Relaxed surfaces of Ti4CN (Imma)

Miller indices refer to the conventional cell with roughly a = 6.0 Å, b = 6.0 Å, c = 8.5 Å. A slab's termination, or an adsorbate's site, needn't be the most stable one. Unless it was free, the lattice is the bulk crystal's, which may come from another functional.

A (103) slab (16 C, 16 N and 64 Ti atoms, net moment 21.6 μB), relaxed in r2SCAN:
96
Lattice="6.0368 0 0 0 19.9064 0 0 0 24.9598" pbc="T T F"
N 4.46 14.701 7.463
Ti 0.037 3.633 8.138
Ti 2.849 3.632 8.138
Ti 1.443 8.446 8.109
Ti 4.463 8.393 8.105
Ti 3.082 13.543 8.071
Ti 5.839 13.543 8.071
Ti 1.44 18.44 8.097
Ti 4.459 18.527 8.103
N 4.461 12.168 8.546
N 1.442 2.258 8.556
Ti 4.46 15.748 9.111
Ti 0.006 0.899 9.24
Ti 2.876 0.898 9.24
Ti 3.022 10.804 9.227
Ti 5.901 10.804 9.227
Ti 1.443 5.829 9.28
Ti 4.461 5.885 9.4
Ti 1.442 15.854 9.375
C 1.443 9.529 9.836
C 2.949 4.55 9.945
C 5.972 4.549 9.945
N 4.462 9.492 9.872
C 2.96 14.509 9.872
C 5.961 14.509 9.872
N 1.441 19.477 9.89
C 4.459 19.528 9.854
Ti 1.443 3.171 10.545
Ti 4.461 13.101 10.527
Ti 1.442 13.204 10.53
Ti 2.911 18.191 10.545
Ti 6.007 18.191 10.545
Ti 4.461 3.255 10.595
Ti 2.995 8.219 10.567
Ti 5.928 8.219 10.567
N 4.461 6.793 11.241
N 1.441 16.748 11.197
Ti 1.441 0.432 11.783
Ti 3.018 5.431 11.833
Ti 5.904 5.43 11.833
Ti 1.443 10.345 11.843
Ti 4.462 10.381 11.774
Ti 2.893 15.383 11.782
Ti 6.027 15.382 11.782
Ti 4.459 0.4 11.87
N 1.442 14.036 12.446
N 4.461 4.088 12.514
C 2.952 9.062 12.48
C 5.971 9.062 12.48
C 2.95 19.015 12.48
C 5.968 19.015 12.48
Ti 4.461 7.779 13.116
Ti 0 12.694 13.127
Ti 2.885 12.694 13.127
Ti 1.441 17.724 13.09
Ti 3.009 2.742 13.178
Ti 5.912 2.741 13.178
Ti 1.443 7.744 13.186
Ti 4.459 17.693 13.177
N 1.443 11.331 13.719
N 4.46 1.377 13.763
Ti 4.461 4.92 14.43
Ti 1.442 5.023 14.433
Ti 2.91 9.905 14.392
Ti 6.013 9.905 14.393
Ti 1.442 14.87 14.365
Ti 4.461 14.953 14.415
Ti 2.989 19.84 14.415
Ti 5.929 19.84 14.415
C 2.954 13.575 15.014
C 5.968 13.575 15.014
C 2.943 3.616 15.088
C 5.978 3.615 15.088
N 1.443 8.632 15.087
C 4.461 8.595 15.124
C 1.441 18.503 15.106
N 4.459 18.554 15.07
Ti 4.46 2.271 15.585
Ti 1.443 12.239 15.56
Ti 0.004 7.32 15.733
Ti 2.882 7.32 15.733
Ti 4.461 12.295 15.68
Ti 3.024 17.226 15.72
Ti 5.894 17.226 15.72
Ti 1.442 2.376 15.849
N 1.442 5.957 16.414
N 4.46 15.867 16.404
Ti 3.055 14.491 16.822
Ti 5.867 14.492 16.822
Ti 0.064 4.582 16.889
Ti 2.821 4.581 16.889
Ti 1.444 9.732 16.854
Ti 4.462 9.679 16.851
Ti 1.44 19.504 16.857
Ti 4.459 19.591 16.863
N 1.442 3.424 17.497
